Relaxed point defects in Lu6Ge4O17 (P2/c)

Each is one defect in a periodic cell, named by the atoms that it adds and removes. Nearby atoms may have rearranged, and its site needn't be the most stable one. Unless it was free, the lattice is the bulk crystal's, which may come from another functional.

One O vacancy (Ge16Lu24O67, charge +2), loosely relaxed in r2SCAN:
107
Lattice="7.0098 0 9.7957 3.8803 6.8668 -9.787 -3.8803 6.8668 9.787" pbc="T T T"
Lu 3.027 7.943 -5.613
O 2.703 5.799 -5.449
O 7.998 6.77 -3.783
O 4.37 7.635 -3.829
O 5.047 4.959 -3.181
Ge 4.087 6.35 -2.65
O 0.986 3.257 -2.457
O 2.397 5.886 -2.486
O 3.385 9.113 -1.348
O 4.831 6.772 -1.104
O 8.458 7.635 -1.056
Ge 1.682 2.438 -1.031
Ge 1.678 9.35 -1.006
Lu 1.155 5.749 -0.714
Lu 1.065 12.591 -0.719
O 0.765 1.035 -0.524
O 0.82 7.914 -0.499
Lu 6.073 5.142 -0.258
O 1.593 3.771 0.107
O 1.525 10.643 0.17
Lu 4.824 8.613 0.285
O 4.858 3.943 1.076
O 2.43 6.092 1.074
O 6.123 7.027 1.103
O 4.828 10.798 1.154
O 7.534 4.644 1.338
O 3.104 1.896 1.677
O 3.105 8.763 1.712
Lu 2.853 4.068 1.875
Lu 2.81 10.944 1.938
Ge 2.108 0.535 2.224
Ge 2.144 7.37 2.25
O 0.425 1.083 2.402
O -0.97 10.41 2.445
O 0.462 7.853 2.466
O 8.525 7.949 2.498
Ge 6.842 7.402 2.678
Lu 6.139 4.079 2.963
Lu 6.096 10.936 3.025
O 5.847 8.763 3.228
O 1.397 4.618 3.485
O 1.416 11.509 3.563
O 4.121 3.932 3.747
O 2.824 0.159 3.799
O 6.576 6.091 3.827
O 2.916 6.975 3.799
O 4.09 10.809 3.826
Ge -0.282 11.234 3.881
Lu -0.93 8.052 4.137
O -1.236 5.837 4.342
Ge -0.013 4.635 4.502
Lu 4.122 1.745 4.616
Lu 4.123 8.616 4.646
O 7.423 3.777 4.733
O 7.353 10.64 4.797
O -0.488 3.043 5.004
Lu 2.972 5.108 5.038
O -0.46 9.967 5.076
Lu 2.874 12.008 5.16
O 8.184 7.903 5.423
Lu 7.884 5.724 5.621
Ge 7.271 2.484 5.909
O 0.43 7.666 5.887
Ge 7.267 9.305 5.933
O 2.927 2.999 6.029
O 2.913 9.763 6.008
O 4.047 6.609 6.149
O 5.564 2.246 6.247
O 0.885 4.979 6.15
O 5.579 8.941 6.284
Lu 0.897 2.716 6.803
Lu 0.907 9.652 6.8
Ge 0.116 6.412 7.059
O -1.534 5.87 7.289
O 6.602 5.869 7.4
O 7.965 10.123 7.358
O 6.551 12.751 7.388
Ge 4.953 6.413 7.631
Ge 4.861 13.218 7.551
Lu 4.173 2.716 7.882
Lu 4.163 9.654 7.891
O 3.9 11.828 8.083
O -0.51 8.943 8.407
O 4.182 4.98 8.54
O 1.021 6.609 8.54
O 2.142 2.999 8.659
O 2.157 9.762 8.682
O 4.641 7.668 8.802
Lu 2.095 5.108 9.65
O 5.532 9.971 9.611
O 5.561 3.045 9.678
Lu 0.946 8.617 10.043
Ge 5.083 4.635 10.186
O 6.303 5.839 10.348
O 6.246 12.668 10.351
Lu 5.923 1.079 10.513
Lu 6 8.056 10.552
Ge 5.352 11.237 10.807
O -1.505 6.092 10.861
O 2.155 6.974 10.889
O 3.672 4.613 11.202
O 4.608 7.853 12.224
Ge 2.926 7.371 12.438
O 1.962 8.763 12.973
O 2.638 6.093 13.614
O 4.249 7.915 15.188
Lu 3.914 5.75 15.404

One O vacancy (Ge16Lu24O67, charge +1, atomic moments summing to 0.8 μB), loosely relaxed in r2SCAN:
107
Lattice="7.0098 0 9.7957 3.8803 6.8668 -9.787 -3.8803 6.8668 9.787" pbc="T T T"
Lu 3.041 7.905 -5.601
O 2.702 5.77 -5.436
O 4.333 7.665 -3.812
O 5.024 4.972 -3.205
Ge 4.075 6.366 -2.644
O 2.383 5.889 -2.479
O 3.378 9.094 -1.371
O 4.822 6.738 -1.088
O 8.498 7.665 -1.073
Ge 1.665 2.462 -1.002
Ge 1.676 9.34 -1.019
Lu 1.096 5.742 -0.742
Lu 1.083 12.598 -0.727
O 0.766 1.041 -0.516
O 0.79 7.917 -0.509
Lu 6.09 5.138 -0.25
O 1.532 10.644 0.148
O 1.503 3.779 0.154
Lu 4.832 8.616 0.249
O 2.42 6.1 1.028
O 4.885 3.951 1.092
O 6.137 7.042 1.1
O 4.878 10.83 1.132
O 7.532 4.645 1.367
O 3.099 1.905 1.657
O 3.097 8.775 1.677
Lu 2.883 4.087 1.852
Lu 2.843 10.959 1.908
Ge 2.106 0.547 2.223
Ge 2.131 7.381 2.201
O 0.418 1.085 2.395
O 0.438 7.832 2.425
O -0.969 10.402 2.443
O 8.532 7.953 2.505
Ge 6.843 7.415 2.678
Lu 6.104 4.093 2.994
Lu 6.066 10.953 3.047
O 5.85 8.772 3.245
O 1.377 4.646 3.402
O 1.417 11.51 3.535
Ge -0.33 4.423 3.719
O 2.812 0.173 3.801
O 4.069 3.965 3.769
O 6.584 6.101 3.823
O 2.866 6.985 3.765
O 4.065 10.816 3.809
Ge -0.274 11.219 3.874
Lu -0.874 8.011 4.166
O -1.174 5.814 4.363
Lu 4.115 1.751 4.65
Lu 4.107 8.59 4.647
O 7.443 10.642 4.747
O -0.435 3.072 4.837
O 7.416 3.777 4.751
Lu 2.843 5.147 5.092
O -0.431 9.944 5.064
Lu 2.858 12.004 5.151
O 8.186 7.906 5.417
Lu 7.867 5.729 5.628
Ge 7.272 2.472 5.918
Ge 7.281 9.325 5.902
O 2.925 2.944 6.02
O 4.099 6.678 6.029
O 0.444 7.645 5.951
O 2.904 9.771 6.001
O 4.127 13.606 5.988
O 5.581 9.053 6.241
O 5.57 2.227 6.269
O 1.118 4.967 6.498
Lu 0.9 2.817 6.779
Lu 0.901 9.651 6.812
Ge 0.189 6.351 7.115
O -1.501 5.876 7.31
O 7.984 10.128 7.335
O 7.973 3.261 7.359
O 6.573 5.88 7.379
O 6.566 12.756 7.378
Ge 4.875 13.234 7.543
Ge 4.881 6.345 7.582
Lu 4.168 2.813 7.907
Lu 4.167 9.65 7.876
O 3.925 11.84 8.104
O 3.98 4.96 8.239
O -0.513 9.061 8.447
O 2.144 2.94 8.668
O 0.959 6.696 8.671
O 4.628 7.647 8.739
O 2.164 9.774 8.687
Lu 2.212 5.147 9.589
O 5.501 9.949 9.62
O 5.514 3.069 9.847
Lu 0.962 8.593 10.044
O 6.248 5.818 10.332
O 6.248 12.639 10.335
Lu 5.91 1.037 10.503
Lu 5.943 8.02 10.525
Ge 5.343 11.222 10.812
Ge 5.39 4.427 10.946
O -1.516 6.1 10.865
O 2.203 6.983 10.924
O 3.688 4.639 11.279
O 4.631 7.83 12.265
Ge 2.937 7.379 12.487
O 1.972 8.774 13.012
O 2.653 6.096 13.659
O 4.278 7.914 15.2
Lu 3.977 5.737 15.43

One Lu vacancy (Ge16Lu23O68, charge -3), loosely relaxed in r2SCAN:
107
Lattice="7.0098 0 9.7957 3.8803 6.8668 -9.787 -3.8803 6.8668 9.787" pbc="T T T"
O 4.255 7.68 -7.363
Lu 2.994 8.006 -5.646
O 2.727 5.823 -5.384
O 4.304 7.669 -3.848
O 4.962 4.958 -3.285
Ge 4.058 6.361 -2.694
O 2.359 5.907 -2.478
O 3.334 9.096 -1.386
O 4.832 6.761 -1.159
Ge 1.71 2.412 -1.097
O 8.496 7.627 -1.082
Ge 1.642 9.349 -0.996
Lu 1.076 5.689 -0.733
O 0.757 7.911 -0.523
O 0.773 1.067 -0.448
Lu 6.101 5.174 -0.262
O 1.752 3.747 0.057
Lu 4.802 8.644 0.22
O 1.531 10.679 0.153
O 2.302 6.111 1.042
O 6.158 7.183 1.062
O 4.843 10.737 1.109
O 4.871 4.464 1.258
O 7.582 4.73 1.348
O 3.034 8.783 1.625
Lu 2.931 4.107 1.89
Lu 2.853 10.971 1.929
Ge 2.101 7.391 2.223
Ge 2.115 0.488 2.339
O 2.957 2.03 2.385
O -0.789 3.575 2.438
O 0.406 7.859 2.43
O 8.524 7.902 2.478
O -0.978 10.474 2.496
Ge 6.821 7.464 2.664
Lu 6.12 4.106 2.959
Lu 6.093 11.07 2.992
O 5.893 8.837 3.297
O 1.477 4.76 3.476
O 1.436 11.381 3.587
O 2.925 7.04 3.747
O 6.583 6.134 3.801
O 4.095 10.804 3.81
O 4.168 4.029 3.856
Ge -0.183 4.429 3.917
O 2.826 13.668 3.863
Ge -0.27 11.24 3.954
Lu -0.888 8.027 4.18
O -1.178 5.824 4.307
Lu 4.025 1.757 4.497
Lu 4.138 8.624 4.67
O 7.463 3.823 4.756
O 7.399 10.675 4.767
O -0.448 3.069 4.999
Lu 2.897 5.152 5.118
O -0.485 9.954 5.123
Lu 2.902 11.936 5.221
O 8.149 7.946 5.41
Lu 7.856 5.773 5.614
O 0.531 7.626 5.849
Ge 7.235 2.504 5.894
Ge 7.244 9.361 5.918
O 2.878 2.896 5.967
O 4.133 6.742 6.01
O 2.905 9.725 6.023
O 4.157 13.606 5.976
O 5.526 2.254 6.181
O 0.983 4.917 6.199
O 5.56 9.086 6.31
Lu 0.885 2.804 6.764
Lu 0.89 9.613 6.926
Ge 0.225 6.333 7.017
O -1.467 5.855 7.281
O 7.826 3.284 7.4
O 6.566 5.928 7.362
O 7.956 10.139 7.358
O 6.648 12.83 7.383
Ge 4.935 13.232 7.511
Ge 4.862 6.346 7.569
Lu 4.156 2.758 7.84
Lu 4.056 9.635 7.959
O 4.009 11.82 8.03
O 3.938 4.924 8.088
O -0.65 8.747 8.117
O 1.115 6.455 8.483
O 2.134 2.921 8.631
O 2.118 10.047 8.653
O 4.562 7.599 8.768
Lu -2.71 5.801 9.062
O 5.566 3.031 9.599
Lu 2.224 5.113 9.611
O 5.481 9.895 9.681
O 6.22 5.754 10.287
O 6.276 12.633 10.257
Lu 5.923 1.061 10.499
Lu 5.899 7.927 10.527
Ge 5.412 4.285 10.822
Ge 5.38 11.234 10.813
O -1.461 6.133 10.889
O 3.716 4.4 11.185
O 2.1 6.562 11.169
O 4.582 7.838 12.249
Ge 2.873 7.369 12.487
O 2.025 8.799 13.078
O 2.69 6.135 13.761
O 4.297 7.954 15.244
Lu 4.032 5.752 15.422

One Lu vacancy (Ge16Lu23O68, charge -2, atomic moments summing to 0.9 μB), loosely relaxed in r2SCAN:
107
Lattice="7.0098 0 9.7957 3.8803 6.8668 -9.787 -3.8803 6.8668 9.787" pbc="T T T"
O 4.254 7.679 -7.359
Lu 2.986 8.002 -5.647
O 2.715 5.816 -5.383
O 4.306 7.661 -3.858
O 4.954 4.947 -3.261
Ge 4.051 6.365 -2.693
O 2.358 5.907 -2.471
O 3.328 9.115 -1.4
O 4.84 6.803 -1.172
Ge 1.685 2.444 -1.075
O 8.445 7.592 -1.058
Ge 1.639 9.362 -0.998
Lu 1.077 5.716 -0.724
O 0.769 1.07 -0.465
O 0.755 7.925 -0.517
Lu 6.173 5.344 -0.235
O 1.668 3.766 0.09
Lu 4.778 8.675 0.216
O 1.523 10.685 0.157
O 2.36 6.116 1.036
O 4.943 4.315 1.11
O 6.102 7.188 1.106
O 4.831 10.747 1.121
O 7.613 4.772 1.352
O 3.026 8.795 1.628
Lu 2.964 4.085 1.84
Lu 2.837 10.971 1.936
Ge 2.112 7.391 2.218
Ge 2.112 0.487 2.332
O 2.964 2.019 2.347
O -0.807 3.55 2.408
O 0.41 7.836 2.423
O 8.505 7.895 2.476
O -0.972 10.462 2.491
Ge 6.805 7.465 2.701
Lu 6.159 4.075 2.931
Lu 6.088 11.067 3.001
O 5.874 8.828 3.343
O 1.491 4.727 3.439
O 1.429 11.385 3.603
O 4.187 4.049 3.775
O 6.577 6.107 3.802
O 2.906 7.06 3.762
O 4.076 10.79 3.847
Ge -0.179 4.409 3.865
Ge -0.28 11.243 3.948
O 2.829 13.673 3.858
Lu -0.897 8.002 4.163
O -1.162 5.803 4.296
Lu 4.036 1.745 4.486
O 7.451 3.8 4.743
Lu 4.116 8.632 4.693
O 7.409 10.663 4.758
O -0.426 3.071 4.979
Lu 2.914 5.15 5.077
O -0.5 9.944 5.105
Lu 2.882 11.955 5.232
O 8.14 7.93 5.418
Lu 7.846 5.75 5.62
Ge 7.236 2.482 5.891
O 2.899 2.917 5.935
O 0.487 7.635 5.858
Ge 7.256 9.358 5.913
O 4.133 6.736 6.018
O 4.13 13.614 5.992
O 2.889 9.722 6.134
O 5.529 2.227 6.186
O 1.031 4.921 6.207
O 5.564 9.105 6.321
Lu 0.894 2.805 6.744
Lu 0.802 9.598 6.864
Ge 0.26 6.316 7.02
O -1.438 5.857 7.295
O 7.843 3.281 7.377
O 6.564 5.929 7.372
O 7.947 10.15 7.356
O 6.637 12.818 7.381
Ge 4.929 13.228 7.512
Ge 4.856 6.329 7.577
Lu 4.152 2.752 7.84
Lu 4.165 9.62 7.949
O 3.987 11.804 8.028
O 3.946 4.915 8.124
O -0.61 8.867 8.23
O 1.162 6.524 8.474
O 2.126 2.929 8.62
O 2.097 10.129 8.667
O 4.564 7.606 8.765
Lu -2.697 5.808 9.063
O 5.558 3.018 9.579
Lu 2.214 5.118 9.61
O 5.477 9.899 9.694
O 6.211 5.755 10.289
O 6.291 12.643 10.252
Lu 5.923 1.068 10.505
Lu 5.902 7.92 10.54
Ge 5.398 4.276 10.796
Ge 5.406 11.248 10.819
O -1.461 6.129 10.888
O 3.704 4.391 11.178
O 2.073 6.532 11.205
O 4.573 7.825 12.247
Ge 2.87 7.346 12.506
O 2.028 8.787 13.077
O 2.689 6.123 13.79
O 4.306 7.934 15.25
Lu 4.054 5.728 15.434

One Ge vacancy (Ge15Lu24O68, charge -4), loosely relaxed in r2SCAN:
107
Lattice="7.0098 0 9.7957 3.8803 6.8668 -9.787 -3.8803 6.8668 9.787" pbc="T T T"
Lu 3.062 7.953 -5.695
O 2.722 5.78 -5.379
O 4.367 7.609 -3.86
O 7.919 6.763 -3.76
O 5.034 4.935 -3.183
Ge 4.085 6.34 -2.677
O 2.39 5.869 -2.46
O 0.939 10.172 -2.328
O 3.35 9.196 -1.318
Ge 1.573 2.514 -1.096
O 4.797 6.8 -1.128
O 8.448 7.635 -1.067
Ge 1.682 9.477 -0.84
O 0.646 1.103 -0.675
Lu 1.127 5.821 -0.689
O 0.799 8.001 -0.456
Lu 6.055 5.168 -0.261
O 1.546 3.813 0.091
Lu 4.78 8.697 0.3
O 1.503 10.794 0.304
O 2.325 6.137 1.097
O 6.095 7.116 1.061
O 4.815 4.393 1.211
O 4.9 10.852 1.164
O 7.54 4.711 1.344
O 3.05 8.851 1.64
Lu 2.869 4.053 1.937
Lu 2.973 11.603 2.017
O 3.333 2.022 2.135
Ge 2.135 7.469 2.235
O 0.295 1.124 2.42
O 0.412 7.862 2.45
O 8.469 7.862 2.502
Ge 6.799 7.363 2.655
Lu 6.066 4.069 2.954
Lu 6.136 10.898 3.039
O 5.854 8.735 3.258
O 1.433 4.674 3.546
O 1.426 11.435 3.597
O 4.138 4.043 3.835
O 6.557 6.066 3.822
O 2.86 7.049 3.801
Ge -0.255 4.382 3.896
O 4.195 10.689 3.911
Ge -0.265 11.218 3.92
Lu 3.904 1.547 4.237
Lu -0.874 7.997 4.189
O -1.131 5.818 4.41
O 7.476 3.79 4.685
Lu 4.137 8.601 4.692
O 7.412 10.614 4.844
O -0.466 3.065 5.035
Lu 2.907 5.103 5.136
O -0.439 9.932 5.106
Lu 2.962 11.945 5.143
O 8.15 7.905 5.498
Lu 7.88 5.726 5.626
Ge 7.204 2.466 5.804
O 2.848 2.811 5.906
O 4.161 6.701 6.011
O 0.443 7.648 5.951
Ge 7.279 9.322 6.039
O 5.514 2.23 6.126
O 2.878 9.672 6.076
O 1.104 4.899 6.431
O 5.569 9.064 6.359
Lu 0.892 2.74 6.763
Lu 0.896 9.625 6.937
Ge 0.215 6.296 7.05
O 7.942 3.295 7.238
O -1.48 5.857 7.281
O 6.565 12.796 7.323
O 6.603 5.924 7.395
Ge 4.865 13.238 7.538
Ge 4.896 6.338 7.571
Lu 4.149 2.695 7.77
O 3.95 4.906 8.05
Lu 4.056 9.625 7.973
O 3.959 11.805 8.078
O 1.123 6.647 8.515
O -0.612 8.955 8.477
O 2.139 2.949 8.653
O 4.586 7.594 8.771
O 2.086 9.884 8.751
Lu -2.741 5.84 9.067
Lu 2.242 5.065 9.523
O 5.485 3.079 9.601
O 5.468 9.937 9.677
O 6.232 5.83 10.259
O -1.054 6.278 10.3
Lu 0.273 7.914 10.257
O 6.26 12.684 10.308
Lu 5.935 7.999 10.541
Lu 6.011 1.142 10.621
Ge 5.354 4.392 10.754
Ge 5.357 11.278 10.814
O 2.114 6.918 10.938
O 3.661 4.649 11.133
O 6.01 3.689 12.237
O 4.624 7.8 12.243
O 6 10.461 12.273
Ge 2.925 7.343 12.449
O 2.066 8.735 13.112
O -0.451 6.38 13.258
O 2.769 6.029 13.613
O 4.277 7.91 15.195
Lu 4.003 5.723 15.422

One Ge vacancy (Ge15Lu24O68, charge -3, atomic moments summing to 0.8 μB), loosely relaxed in r2SCAN:
107
Lattice="7.0098 0 9.7957 3.8803 6.8668 -9.787 -3.8803 6.8668 9.787" pbc="T T T"
Lu 3.072 7.982 -5.707
O 2.725 5.807 -5.375
O 7.917 6.75 -3.879
O 4.4 7.611 -3.87
O 4.986 4.924 -3.187
Ge 4.077 6.357 -2.678
O 2.382 5.903 -2.46
O 3.343 9.164 -1.344
O 4.814 6.793 -1.134
O 8.436 7.631 -1.126
Ge 1.591 2.47 -1.043
Ge 1.657 9.414 -0.921
O 0.658 1.051 -0.668
Lu 1.117 5.765 -0.695
Lu 1.099 12.634 -0.73
O 0.79 7.947 -0.499
Lu 6.06 5.162 -0.251
O 1.541 3.775 0.138
Lu 4.786 8.67 0.271
O 1.456 10.685 0.272
O 2.346 6.135 1.087
O 6.083 7.121 1.082
O 4.907 10.806 1.136
O 4.822 4.367 1.226
O 7.549 4.724 1.348
O 3.068 8.872 1.694
Lu 2.878 4.03 1.949
Lu 2.917 11.303 1.92
Ge 2.139 7.456 2.23
O 3.28 1.972 2.253
O 0.289 1.119 2.4
O 0.425 7.876 2.432
O 8.466 7.885 2.497
O -0.984 10.475 2.494
Ge 6.794 7.404 2.668
Lu 6.098 4.108 2.96
Lu 6.126 10.949 3.015
O 5.852 8.78 3.276
O 1.449 4.684 3.551
O 1.437 11.538 3.592
O 6.549 6.105 3.833
O 2.859 7.052 3.801
O 4.163 4.034 3.869
Ge -0.241 4.399 3.902
O 4.145 10.766 3.872
Ge -0.256 11.251 3.936
Lu -0.851 8.013 4.186
Lu 4.014 1.686 4.337
O -1.112 5.838 4.412
O 7.481 3.826 4.724
Lu 4.125 8.617 4.675
O 7.416 10.651 4.801
O -0.442 3.082 5.043
Lu 2.908 5.133 5.147
O -0.389 9.942 5.1
Lu 2.892 11.869 5.218
O 8.153 7.943 5.473
Lu 7.878 5.78 5.62
Ge 7.246 2.492 5.838
O 2.883 2.839 5.922
O 4.154 6.742 6.011
O 0.434 7.654 5.993
Ge 7.263 9.355 5.981
O 2.849 9.712 6.043
O 5.548 2.23 6.148
O 5.555 9.104 6.317
O 1.123 4.914 6.459
Lu 0.908 2.748 6.763
Lu 0.871 9.613 6.993
Ge 0.194 6.29 7.077
O 7.994 3.276 7.286
O -1.5 5.842 7.284
O 6.545 12.792 7.286
O 6.595 5.906 7.385
O 7.927 10.174 7.432
Ge 4.848 13.255 7.458
Ge 4.897 6.352 7.564
Lu 4.171 2.727 7.796
O 3.941 4.928 8.042
Lu 4.07 9.644 7.959
O 3.915 11.83 7.968
O 1.046 6.614 8.582
O -0.588 8.908 8.588
O 2.151 2.934 8.651
O 2.118 9.929 8.728
O 4.593 7.611 8.758
Lu 2.24 5.058 9.516
O 5.488 3.071 9.615
O 5.454 9.941 9.678
O 6.231 5.818 10.262
O 6.248 12.669 10.295
O -1.15 6.127 10.389
Lu 0.164 7.751 10.391
Lu 5.94 7.988 10.522
Lu 6.002 1.117 10.607
Ge 5.358 4.383 10.771
Ge 5.361 11.267 10.83
O 2.1 6.907 10.956
O 3.663 4.649 11.132
O 4.638 7.804 12.235
O 6.007 3.693 12.261
Ge 2.933 7.375 12.442
O -0.303 6.413 13.125
O 2.107 8.79 13.098
O 2.743 6.072 13.617
O 4.3 7.937 15.188
Lu 4.008 5.753 15.402

One interstitial O atom (Ge16Lu24O69, charge -2), loosely relaxed in r2SCAN:
109
Lattice="7.0098 0 9.7957 3.8803 6.8668 -9.787 -3.8803 6.8668 9.787" pbc="T T T"
Lu 3.014 7.963 -5.647
O 2.722 5.799 -5.414
O 4.334 7.646 -3.852
O 5.003 4.975 -3.252
Ge 4.047 6.359 -2.684
O 2.353 5.907 -2.483
O 3.319 9.07 -1.375
Ge 1.663 2.511 -1.153
O 4.811 6.762 -1.144
O 8.492 7.64 -1.033
Ge 1.62 9.356 -1.03
Lu 1.047 5.774 -0.737
Lu 1.117 12.657 -0.75
O 0.81 1.088 -0.543
O 0.724 7.95 -0.494
Lu 6.076 5.19 -0.258
O 1.532 3.796 0.063
O 1.52 10.678 0.121
Lu 4.777 8.625 0.256
O 2.349 6.102 1.046
O 4.808 4.122 1.051
O 6.062 7.092 1.08
O 4.808 10.757 1.088
O 7.566 4.891 1.337
O 3.205 1.891 1.695
O 3.06 8.776 1.703
Lu 2.866 4.07 1.84
Lu 2.825 10.957 1.898
Ge 2.182 0.537 2.214
Ge 2.108 7.374 2.233
O 0.487 1.024 2.411
O -0.933 3.624 2.425
O 0.429 7.864 2.432
O 8.526 7.848 2.452
Ge 6.82 7.369 2.654
Lu 6.19 3.866 2.868
Lu 6.097 11.065 2.973
O 5.895 8.787 3.244
O 1.467 4.624 3.519
O 1.403 11.523 3.514
O 2.869 0.134 3.793
O 4.13 3.863 3.753
O 6.553 6.038 3.775
O 2.893 6.978 3.769
O 4.082 10.844 3.774
Ge -0.298 11.232 3.847
Ge -0.228 4.368 3.883
Lu -0.862 7.94 4.198
O -1.074 5.769 4.477
Lu 4.133 8.611 4.609
Lu 4.104 1.736 4.71
O 7.52 3.788 4.676
O 7.424 10.636 4.712
O -0.4 3.043 5.017
O -0.396 9.924 5
Lu 2.936 5.079 5.108
Lu 2.865 11.995 5.135
O 8.162 7.898 5.381
Lu 7.837 5.695 5.598
Ge 7.177 2.401 5.722
O 0.521 7.644 5.941
Ge 7.263 9.323 5.86
O 2.9 2.928 6.032
O 4.114 6.721 6.006
O 2.917 9.791 5.965
O 4.115 13.594 6.026
O 5.569 9.065 6.239
O 5.538 2.283 6.38
O 1.175 4.952 6.523
Lu 0.887 2.784 6.805
Lu 0.89 9.659 6.792
Ge 0.246 6.353 7.1
O 7.951 3.246 7.2
O -1.432 5.854 7.337
O 7.96 10.121 7.302
O 6.548 5.921 7.358
O 6.594 12.772 7.358
Ge 4.851 6.368 7.576
Ge 4.902 13.236 7.567
Lu 4.147 2.8 7.942
Lu 4.144 9.667 7.877
O 3.949 11.84 8.104
O 3.912 4.977 8.158
O -0.499 9.097 8.409
O 1.047 6.754 8.629
O 2.14 9.855 8.609
O 2.109 2.916 8.683
O 4.562 7.659 8.743
O 5.551 3.096 9.623
Lu 2.148 5.114 9.587
O 5.496 9.988 9.607
Lu 1.102 8.575 10.055
O 6.2 5.845 10.282
O 6.287 12.704 10.291
Lu 5.973 1.142 10.507
Lu 5.848 8.033 10.574
Ge 5.354 4.398 10.787
O -1.475 6.101 10.839
Ge 5.329 11.307 10.756
O 3.644 4.539 11.099
O 1.892 6.682 11.165
O 2.803 9.038 11.323
O 6.003 10.469 12.19
O 4.725 7.582 12.349
Ge 2.918 7.529 12.431
O 2.788 6.103 13.617
O 2.231 8.66 13.734
O 4.383 7.89 15.328
Lu 4.001 5.735 15.376

One interstitial O atom (Ge16Lu24O69, charge -1, atomic moments summing to 0.9 μB), loosely relaxed in r2SCAN:
109
Lattice="7.0098 0 9.7957 3.8803 6.8668 -9.787 -3.8803 6.8668 9.787" pbc="T T T"
Lu 3.023 7.98 -5.647
O 2.722 5.81 -5.419
O 4.339 7.641 -3.857
O 5.015 4.965 -3.229
Ge 4.054 6.357 -2.686
O 2.361 5.896 -2.496
O 3.341 9.087 -1.377
O 4.806 6.762 -1.14
O 8.5 7.632 -1.058
Ge 1.685 2.483 -1.037
Ge 1.644 9.346 -1.026
Lu 1.068 5.737 -0.745
Lu 1.101 12.614 -0.746
O 0.809 1.053 -0.519
O 0.758 7.922 -0.527
Lu 6.075 5.196 -0.262
O 1.522 3.779 0.143
O 1.511 10.649 0.146
Lu 4.795 8.626 0.246
O 2.351 6.098 1.049
O 4.807 4.14 1.074
O 6.075 7.09 1.074
O 4.823 10.769 1.079
O 7.559 4.892 1.343
O 3.182 1.895 1.704
O 3.08 8.771 1.691
Lu 2.862 4.091 1.883
Lu 2.835 10.95 1.903
Ge 2.16 0.527 2.208
Ge 2.125 7.376 2.232
O 0.47 1.021 2.4
O -0.949 3.632 2.436
O 0.445 7.876 2.43
O 8.529 7.86 2.457
Ge 6.828 7.389 2.644
Lu 6.147 3.998 2.906
Lu 6.105 11.014 2.964
O 5.893 8.788 3.241
O 1.453 4.655 3.54
O 1.407 11.488 3.531
O 2.845 0.123 3.788
O 4.119 3.906 3.777
O 6.558 6.073 3.783
O 2.901 6.985 3.772
O 4.092 10.836 3.779
Ge -0.243 4.387 3.887
Ge -0.295 11.234 3.875
Lu -0.853 7.962 4.181
O -1.093 5.795 4.47
Lu 4.138 8.609 4.622
Lu 4.079 1.732 4.671
O 7.441 3.793 4.736
O 7.427 10.655 4.726
O -0.402 3.06 5.023
O -0.432 9.938 5.046
Lu 2.92 5.106 5.133
Lu 2.87 11.988 5.142
O 8.173 7.926 5.391
Lu 7.845 5.749 5.589
Ge 7.265 2.476 5.884
O 0.498 7.65 5.942
Ge 7.273 9.348 5.881
O 2.905 2.918 6.015
O 4.129 6.737 6.006
O 2.914 9.781 5.981
O 4.123 13.597 5.999
O 5.579 9.076 6.246
O 5.571 2.224 6.28
O 1.168 4.952 6.557
Lu 0.895 2.776 6.795
Lu 0.902 9.652 6.808
Ge 0.222 6.355 7.1
O 7.968 3.271 7.335
O -1.464 5.884 7.326
O 7.96 10.139 7.331
O 6.563 5.906 7.351
O 6.589 12.763 7.355
Ge 4.895 13.223 7.545
Ge 4.87 6.361 7.568
Lu 4.166 2.779 7.899
Lu 4.155 9.656 7.876
O 3.924 4.958 8.109
O 3.933 11.83 8.076
O -0.492 9.094 8.441
O 1.015 6.751 8.634
O 2.144 2.901 8.668
O 4.58 7.644 8.745
O 2.158 9.812 8.664
Lu 2.16 5.089 9.531
O 5.538 3.078 9.617
O 5.459 9.965 9.646
Lu 1.042 8.558 10.048
O 6.215 5.819 10.261
O 6.28 12.681 10.302
Lu 5.953 1.12 10.502
Lu 5.919 8.003 10.535
Ge 5.354 4.385 10.779
O -1.475 6.091 10.837
Ge 5.326 11.292 10.792
O 3.643 4.562 11.087
O 1.963 6.729 11.058
O 2.808 9.115 11.373
O 5.976 10.457 12.238
O 4.738 7.575 12.293
Ge 2.965 7.41 12.383
O 2.078 8.669 13.363
O 2.763 6.088 13.606
O 4.331 7.93 15.252
Lu 3.996 5.754 15.381
